Relaxed structures from a DFT study of antisite disorder in NbSi2 (P6222); long-range order parameter 0.90, where 1 is ordered and 0 random

They can include metastable forms, forms that only their symmetry keeps from distorting, and reference structures, such as a clean host or a free molecule. Many lattices were held, and may come from another functional. Learned potentials proposed many of the starting structures, and made any amorphous part.

A periodic cell (63 Nb and 126 Si atoms), relaxed in PBEsol with the lattice free:
189
Lattice="-11.9856 4.1244 -0.0102 2.393 4.1447 -13.2744 -7.2073 -12.4032 -6.6327" pbc="T T T"
Nb -10.71 -6.204 -18.78
Nb -6.007 -6.177 -18.816
Si -13.214 -4.97 -18.815
Si -8.336 -4.789 -18.794
Si -15.665 -3.473 -18.833
Si -9.575 -6.926 -16.583
Si -4.814 -6.937 -16.631
Si -12.009 -5.485 -16.571
Si -7.194 -5.447 -16.585
Nb -14.401 -4.107 -16.599
Nb -9.605 -4.13 -16.61
Nb -4.8 -4.14 -16.608
Si -11.998 -2.838 -16.632
Si -7.204 -2.827 -16.583
Si -2.39 -2.819 -16.588
Si -4.81 -1.352 -16.587
Si -14.375 -1.325 -16.645
Si -9.579 -1.314 -16.622
Nb -11.987 -0.006 -16.608
Nb -7.192 -0.023 -16.571
Nb -7.182 -8.261 -16.541
Si -6.027 3.04 -14.567
Nb -15.572 -2.114 -14.479
Nb -10.816 -2.029 -14.479
Si -10.715 -7.584 -14.409
Si -5.921 -7.606 -14.382
Nb -8.378 -6.194 -14.381
Si -15.608 -4.84 -14.393
Si -10.835 -4.786 -14.394
Si -5.994 -4.805 -14.37
Si -13.117 -3.482 -14.366
Si -8.395 -3.47 -14.38
Si -3.548 -3.469 -14.416
Nb -6.011 -2.092 -14.382
Si -13.263 -0.661 -14.383
Si -8.469 -0.664 -14.391
Si -3.652 -0.716 -14.404
Si -10.747 0.673 -14.399
Si -1.119 0.692 -14.393
Nb -8.431 2.047 -14.366
Nb -13.18 2.076 -14.399
Si -10.834 3.482 -14.389
Si -8.33 4.805 -14.417
Si -8.422 -8.909 -14.337
Nb -13.169 -6.235 -14.312
Si -5.941 0.554 -14.35
Nb -3.525 1.986 -14.319
Nb -6.046 4.924 -12.959
Nb -8.525 6.269 -12.277
Si -5.918 -8.932 -12.157
Si -10.513 -8.808 -12.163
Si -8.363 -7.562 -12.154
Nb -15.556 -6.226 -12.16
Nb -10.764 -6.207 -12.192
Si -13.149 -4.792 -12.152
Si -15.637 -3.481 -12.189
Nb -8.353 -2.063 -12.162
Nb -3.643 -2.069 -12.175
Si -10.755 -0.642 -12.195
Si -13.234 0.66 -12.178
Si -8.477 0.659 -12.155
Nb -6.034 2.024 -12.162
Nb -10.815 2.102 -12.163
Si -3.735 3.511 -12.199
Si 1.226 3.529 -12.17
Si -10.868 4.842 -12.223
Si -13.2 -7.537 -12.128
Nb -6.044 -6.22 -12.149
Nb -3.656 -4.863 -12.13
Si -8.377 -4.774 -12.145
Si -6.041 -3.5 -12.127
Nb -10.772 -3.353 -12.084
Nb -13.207 -2.062 -12.119
Si -1.203 -0.767 -12.135
Si -6.034 -0.705 -12.139
Si -3.867 0.536 -12.143
Si -1.728 1.738 -12.141
Si -8.325 3.551 -12.115
Si -1.194 4.753 -12.135
Nb -7.118 5.491 -10.164
Nb -11.948 -8.315 -9.994
Si -14.369 -6.981 -9.95
Si -16.774 -5.471 -9.96
Si -11.954 -5.461 -9.982
Si -2.454 -2.822 -9.958
Nb -2.449 0.039 -9.969
Si -9.642 1.315 -9.971
Si -0.053 1.455 -9.964
Si -7.218 2.771 -9.962
Nb -4.738 4.081 -9.951
Nb -9.67 4.167 -9.952
Si -7.181 -11.082 -9.943
Si -9.557 -9.605 -9.914
Nb -7.174 -8.278 -9.943
Si -9.562 -6.95 -9.936
Si -4.774 -6.9 -9.942
Si -7.189 -5.455 -9.904
Nb -14.393 -4.17 -9.927
Si -7.218 -2.826 -9.892
Si -9.669 -1.459 -9.941
Si -14.404 -1.356 -9.884
Si -4.849 -1.321 -9.918
Nb -12.035 -0.014 -9.908
Nb -7.269 -0.022 -9.917
Si -4.86 1.301 -9.903
Si -12.033 2.848 -9.945
Si -2.361 2.822 -9.928
Si -9.553 6.933 -9.946
Nb -9.547 -4.185 -9.845
Nb -4.85 -4.104 -9.816
Si -12.038 -2.801 -9.841
Si -15.549 -7.543 -7.8
Si -11.339 -1.695 -7.772
Si -1.168 0.694 -7.75
Si -10.793 0.774 -7.783
Nb -8.451 2.017 -7.784
Si -6.103 3.46 -7.775
Si -8.343 4.808 -7.798
Nb -10.792 -10.373 -7.709
Nb -6.004 -10.312 -7.747
Si -13.156 -8.91 -7.745
Si -8.424 -8.915 -7.731
Si -10.735 -7.614 -7.745
Si -5.969 -7.59 -7.726
Nb -13.174 -6.195 -7.743
Nb -8.398 -6.207 -7.702
Nb -3.638 -6.184 -7.688
Si -15.669 -4.79 -7.732
Si -10.818 -4.791 -7.699
Si -6.096 -4.777 -7.671
Si -13.263 -3.536 -7.684
Si -8.352 -3.482 -7.654
Si -3.637 -3.407 -7.678
Nb -6.02 -2.026 -7.681
Nb -1.249 -2.019 -7.74
Si -8.483 -0.724 -7.684
Si -3.677 -0.617 -7.742
Si -13.47 -0.515 -7.727
Si -6.073 0.726 -7.679
Nb -3.619 2.101 -7.707
Nb 1.194 2.077 -7.725
Si -10.879 3.498 -7.743
Nb -15.593 -6.278 -5.568
Nb -13.129 -2.03 -5.586
Nb -10.808 2.049 -5.553
Si -5.37 2.335 -5.622
Si -8.401 3.453 -5.625
Si -5.949 -8.932 -5.538
Si -13.234 -7.635 -5.547
Si -8.439 -7.613 -5.511
Nb -10.773 -6.199 -5.525
Nb -5.975 -6.207 -5.504
Si -13.135 -4.806 -5.509
Si -8.333 -4.806 -5.491
Si -3.548 -4.783 -5.498
Si -15.635 -3.504 -5.524
Si -6.048 -3.46 -5.49
Si -10.746 -3.403 -5.546
Nb -8.381 -2.077 -5.455
Nb -3.632 -2.018 -5.499
Si -10.703 -0.689 -5.529
Si -1.14 -0.634 -5.527
Si -3.53 0.638 -5.545
Si -13.249 0.709 -5.512
Si -8.401 0.661 -5.524
Nb -1.147 2.079 -5.512
Si -10.811 4.78 -5.531
Si -5.988 -0.631 -5.449
Si -7.016 2.666 -3.677
Si -9.622 1.301 -3.381
Si -11.987 2.811 -3.351
Nb -4.792 -4.154 -3.304
Si -7.181 -2.85 -3.282
Si -11.987 -2.838 -3.339
Si -2.403 -2.8 -3.33
Si -9.651 -1.372 -3.33
Si -14.368 -1.338 -3.336
Si -4.798 -1.325 -3.263
Nb -11.986 -0.002 -3.315
Nb -2.398 0.021 -3.316
Si -4.813 1.308 -3.29
Nb -9.552 4.063 -3.333
Nb -7.219 0.026 -3.225
Si -8.206 2.39 -1.608
Nb -13.156 2.07 -1.178
Si -10.923 3.551 -1.156
Si -1.142 0.673 -1.116
Si -3.531 -0.757 -1.049
Si -5.862 0.557 -1.042

A periodic cell (63 Nb and 126 Si atoms), relaxed in PBEsol with the lattice free:
189
Lattice="-2.4567 4.139 13.3062 11.9096 -4.1694 6.5947 7.1353 12.4124 -0.0415" pbc="T T T"
Si 5.884 8.891 1.04
Si 1.123 0.68 1.137
Nb 3.538 2.068 1.11
Si 3.503 4.79 1.093
Nb 8.313 10.362 1.099
Nb 5.891 6.154 1.234
Si 9.495 6.939 3.229
Si 4.748 -1.345 3.289
Nb 2.365 -0.01 3.32
Nb 7.124 -0.013 3.285
Si -0.022 1.326 3.321
Si 4.744 1.302 3.292
Si 2.373 2.816 3.317
Si 7.121 2.788 3.272
Nb 4.745 4.14 3.323
Si 2.396 5.48 3.291
Nb 7.109 8.296 3.315
Si 4.743 9.602 3.259
Si 9.51 9.552 3.306
Si 7.109 11.102 3.29
Si 7.159 5.426 3.361
Si 4.736 6.991 3.359
Nb 10.766 2.012 5.449
Si 10.749 4.832 5.44
Si 13.136 8.93 5.424
Nb 8.307 -2.072 5.512
Si 5.892 -0.67 5.507
Si 10.651 -0.682 5.499
Si 3.605 0.654 5.529
Si 8.366 0.679 5.536
Nb 1.173 2.071 5.523
Nb 5.922 2.056 5.495
Si 3.547 3.445 5.527
Nb 8.417 3.43 5.528
Si 13.057 3.454 5.461
Si 1.39 4.725 5.496
Si 5.99 4.806 5.549
Nb 13.153 6.144 5.457
Nb 3.583 6.194 5.537
Nb 8.308 6.225 5.545
Si 5.895 7.622 5.544
Nb 10.81 7.551 5.514
Si 15.434 7.598 5.467
Si 3.616 8.939 5.485
Si 8.365 8.927 5.51
Nb 5.923 10.339 5.489
Nb 10.684 10.366 5.514
Si 8.252 11.746 5.479
Si 5.927 13.098 5.499
Si 10.761 3.43 7.553
Nb 10.688 -2.087 7.704
Si 8.351 -0.668 7.727
Si 13.115 -0.677 7.718
Si 10.64 0.633 7.712
Si 5.873 0.66 7.734
Nb 13.09 2.042 7.671
Nb 3.516 2.072 7.742
Si 15.515 3.438 7.682
Si 1.166 3.518 7.735
Si 5.946 3.467 7.729
Si 3.461 4.819 7.742
Si 13.036 4.77 7.689
Nb 1.093 6.218 7.665
Nb 15.439 6.184 7.669
Si 3.555 7.646 7.73
Si 13.03 7.593 7.678
Si 17.882 7.584 7.683
Si 15.386 8.914 7.665
Si 5.831 8.956 7.734
Nb 3.491 10.323 7.667
Nb 13.057 10.342 7.684
Nb 8.278 10.353 7.7
Si 10.731 11.749 7.712
Si 5.927 11.775 7.666
Si 8.261 13.058 7.669
Nb 5.973 14.552 7.733
Si 8.21 4.826 7.809
Nb 5.89 6.212 7.773
Si 8.339 7.637 7.753
Si 10.616 8.945 7.765
Nb 8.313 2.053 7.852
Nb 10.617 6.102 7.863
Si 9.729 3.881 9.656
Si 9.522 -1.306 9.882
Nb 11.903 0.027 9.933
Si 4.73 1.325 9.944
Si 11.949 2.742 9.892
Nb 14.242 4.116 9.903
Si 2.212 5.495 9.927
Si 11.921 5.475 9.916
Si 14.234 6.939 9.882
Si 4.66 6.974 9.95
Nb 2.285 8.29 9.933
Nb 16.635 8.267 9.865
Si 9.482 9.598 9.909
Si 14.24 9.583 9.869
Si 7.052 11.026 9.873
Si 11.896 11.086 9.915
Nb 4.72 12.423 9.897
Nb 9.483 12.386 9.905
Si 7.103 13.517 9.909
Nb 7.137 0.044 9.96
Si 9.536 1.302 10.022
Si 2.385 2.745 9.972
Si 7.035 2.886 9.979
Si -0.094 3.568 9.955
Nb 4.644 4.159 9.967
Si 7.044 5.474 10.015
Si 9.435 7.005 9.996
Nb 7.057 8.331 9.987
Nb 11.868 8.27 9.954
Si 4.653 9.713 9.982
Si 15.394 7.553 12.036
Nb 15.457 10.412 11.989
Si 10.66 -0.731 12.107
Si 11.161 1.826 12.097
Si 13.149 3.487 12.146
Si 10.542 4.761 12.082
Nb 13.013 6.146 12.116
Si 5.796 7.538 12.147
Si 10.662 7.553 12.148
Si 8.505 8.829 12.135
Si 13.136 8.933 12.146
Si 6.337 10.084 12.134
Nb 10.68 10.338 12.114
Si 8.292 11.779 12.127
Si 13.029 11.759 12.118
Si 10.721 13.075 12.114
Si 5.888 13.207 12.14
Nb 8.196 14.484 12.093
Si 8.362 0.749 12.196
Nb 5.893 2.077 12.167
Si -1.294 3.536 12.222
Si 3.42 3.475 12.18
Si 8.247 3.51 12.2
Si 1.034 4.838 12.17
Si 5.897 4.802 12.188
Nb 3.446 6.222 12.154
Nb 8.241 6.2 12.191
Si 1.048 7.632 12.182
Nb 4.047 11.371 12.186
Si 3.399 8.873 12.254
Si 8.308 -0.686 14.343
Si 10.619 3.411 14.34
Si 12.949 4.764 14.344
Nb 10.646 6.172 14.346
Si 8.312 7.594 14.344
Si 10.589 8.926 14.338
Nb 15.391 8.984 14.274
Nb 8.204 10.319 14.28
Si 5.792 11.707 14.341
Si 10.697 11.752 14.302
Si 8.145 13.057 14.31
Si 5.841 0.665 14.375
Si 10.662 0.744 14.363
Nb 3.494 2.069 14.366
Nb 8.265 2.053 14.448
Si 1.142 3.473 14.395
Si 5.926 3.473 14.39
Si 3.413 4.789 14.378
Si 8.182 4.801 14.406
Nb 5.856 6.207 14.373
Si 3.501 7.575 14.42
Si 13.027 7.562 14.353
Si 5.77 8.957 14.364
Nb 12.992 10.352 14.367
Si 14.259 6.949 16.55
Si 9.455 6.951 16.542
Nb 7.091 8.272 16.471
Si 9.426 9.648 16.53
Si 16.468 10.95 16.471
Nb 9.462 12.426 16.451
Si 11.829 13.736 16.539
Si 7.063 2.808 16.621
Si 11.818 2.816 16.556
Nb 9.433 4.131 16.587
Si 11.823 5.422 16.559
Si 7.026 5.499 16.588
Nb 11.818 8.26 16.564
Si 14.203 9.58 16.608
Si 11.839 11.1 16.557
Nb 14.236 12.423 16.569
Si 9.462 1.367 16.654
Si 8.307 0.65 18.819
Nb 10.635 2.072 18.843
Si 10.704 4.773 18.778
Nb 13.008 6.177 18.765
Si 13.205 8.835 18.782
Nb 15.425 10.351 18.788

A periodic cell (63 Nb and 126 Si atoms), relaxed in PBEsol with the lattice free:
189
Lattice="-4.78 -0.0369 13.3065 11.93 -4.1611 6.658 7.1612 12.432 -0.0381" pbc="T T T"
Si 5.898 8.945 1.039
Si 1.135 0.663 1.092
Nb 3.56 2.057 1.109
Si 3.381 4.692 1.137
Nb 8.32 10.376 1.107
Si 5.615 5.909 1.209
Si 7.206 8.736 3.136
Si 4.786 -1.337 3.326
Nb 2.376 0.007 3.319
Nb 7.158 -0.015 3.323
Si 4.774 1.315 3.317
Si -0.02 1.372 3.31
Si 2.369 2.803 3.323
Si 7.148 2.807 3.336
Nb 4.767 4.145 3.299
Nb 9.502 4.147 3.308
Si 2.373 5.42 3.342
Si 4.836 6.962 3.254
Nb 11.904 8.287 3.313
Si 4.724 9.66 3.279
Si 9.607 9.66 3.268
Si 7.145 11.284 3.264
Si 7.131 5.467 3.396
Si 9.491 6.974 3.386
Nb 3.631 6.238 5.411
Nb 6.024 10.321 5.42
Nb 8.358 -2.089 5.54
Si 1.149 -0.659 5.542
Si 5.912 -0.667 5.523
Si 10.693 -0.685 5.534
Si -1.152 0.648 5.523
Si 8.399 0.64 5.532
Si 3.629 0.655 5.515
Nb 5.971 2.04 5.531
Nb 10.713 2.044 5.495
Nb 1.175 2.06 5.532
Si 3.534 3.435 5.491
Si 8.294 3.446 5.53
Si 10.765 4.797 5.549
Si 6.061 7.57 5.465
Si 15.465 7.612 5.519
Si 3.686 8.922 5.486
Si 8.388 8.881 5.482
Si 13.184 8.945 5.49
Nb 10.721 10.352 5.49
Nb 13.174 3.402 5.561
Si 1.273 4.781 5.572
Si 5.969 4.756 5.563
Nb 8.383 6.16 5.593
Nb 13.141 6.233 5.594
Si 10.709 7.618 5.557
Si 5.978 8.925 7.637
Nb 3.572 10.342 7.608
Nb 5.971 -2.057 7.697
Si 3.621 -0.651 7.72
Si 1.139 0.648 7.747
Nb -1.191 2.041 7.749
Nb 3.579 2.045 7.728
Nb 8.34 2.046 7.747
Si 10.806 3.439 7.731
Si 15.356 3.489 7.68
Nb 3.64 4.876 7.748
Nb 6.036 6.211 7.745
Nb 15.517 6.209 7.736
Si 3.66 7.625 7.718
Si 8.441 7.612 7.714
Si 17.929 7.62 7.707
Si 10.816 8.979 7.719
Si 15.466 8.957 7.707
Nb 8.384 10.353 7.687
Si 5.996 11.693 7.69
Nb 10.713 -2.084 7.751
Si 8.385 -0.676 7.759
Si 13.112 -0.721 7.767
Si 10.676 0.636 7.759
Si 5.922 0.656 7.751
Si 1.222 3.457 7.759
Si 5.991 3.461 7.776
Si 8.311 4.757 7.76
Si 13.083 4.817 7.8
Nb 1.172 6.218 7.777
Nb 10.802 6.22 7.8
Si 13.131 7.691 7.779
Nb 13.095 1.984 7.86
Si 7.101 -2.817 9.943
Si 4.772 -1.333 9.898
Nb 9.557 4.083 9.947
Si 9.501 6.878 9.886
Nb 7.253 8.267 9.914
Nb 16.668 8.288 9.924
Nb 4.801 9.621 9.92
Si 9.576 9.601 9.86
Si 7.141 11.066 9.932
Si 9.512 -1.355 9.971
Nb -2.387 0.002 9.965
Nb 2.365 -0.04 9.973
Nb 7.129 -0.032 9.987
Nb 11.912 -0.04 10.001
Si -0.008 1.306 9.973
Si 4.756 1.295 9.959
Si 9.53 1.284 9.965
Si 11.922 2.737 10.01
Si 2.39 2.84 9.952
Si 7.162 2.77 9.973
Nb -0.012 4.107 9.981
Nb 14.361 4.083 9.979
Si 11.932 5.238 10.002
Si 7.178 5.402 9.958
Si 2.377 5.456 10.003
Si 4.772 6.845 9.952
Si 14.382 6.881 9.982
Nb 2.366 8.269 9.981
Nb 4.817 4.091 10.099
Si 11.975 7.757 10.076
Si 3.355 -1.824 11.942
Si 8.336 3.388 12.131
Nb 13.096 6.187 12.148
Nb 8.396 6.281 12.069
Si 15.438 7.607 12.134
Nb 8.32 -2.119 12.172
Si 5.923 -0.721 12.226
Si 10.669 -0.707 12.207
Si 1.032 -0.608 12.191
Si -1.179 0.643 12.203
Si 8.391 0.606 12.175
Si 3.605 0.716 12.15
Nb 5.935 2.026 12.191
Nb 10.743 2.008 12.188
Nb 1.179 2.064 12.193
Si -1.252 3.422 12.183
Si 13.085 3.434 12.182
Si 3.519 3.455 12.229
Si 1.276 4.826 12.183
Si 10.723 4.772 12.21
Nb 3.637 6.179 12.178
Si 1.249 7.522 12.226
Si 5.924 7.637 12.155
Si 10.706 7.654 12.214
Si 3.619 8.933 12.203
Si 8.341 8.933 12.212
Si 13.158 8.913 12.202
Si 3.552 11.692 12.154
Si 6.083 4.786 12.276
Nb 5.989 10.362 12.253
Si 8.297 -3.526 14.395
Si 3.629 -0.794 14.389
Si -1.141 -0.682 14.448
Si 8.394 -0.708 14.406
Si 1.136 0.625 14.427
Si 5.921 0.611 14.411
Si 10.686 0.618 14.423
Nb 3.564 2.018 14.411
Nb 8.355 1.997 14.365
Si 5.936 3.409 14.415
Si 10.767 3.458 14.384
Si 3.493 4.8 14.408
Nb 8.29 4.833 14.359
Si 13.081 4.772 14.373
Nb 10.774 6.224 14.391
Si 3.595 7.606 14.372
Si 8.389 7.586 14.393
Si 13.187 7.583 14.401
Si 5.893 8.918 14.398
Si 10.757 9.008 14.404
Nb 8.38 10.335 14.377
Nb 5.987 -2.118 14.464
Si 1.215 3.34 14.451
Nb 5.892 6.223 14.484
Si 7.154 -2.878 16.64
Si 4.775 -1.379 16.649
Si 9.531 -1.371 16.626
Nb 7.155 -0.042 16.628
Si 4.756 1.256 16.607
Si 7.151 2.791 16.559
Si 11.95 2.799 16.649
Nb 9.581 4.111 16.61
Si 11.943 5.424 16.608
Si 9.522 6.886 16.611
Si 14.353 6.891 16.582
Nb 11.941 8.23 16.623
Si 9.549 9.549 16.599
Si 9.535 1.331 16.652
Si 7.146 5.432 16.707
Nb 8.337 -2.123 18.849
Si 10.8 4.744 18.823
Nb 13.109 6.166 18.827
Si 6.018 -3.533 18.85
Si 8.395 0.614 18.871
Nb 10.84 1.966 18.916
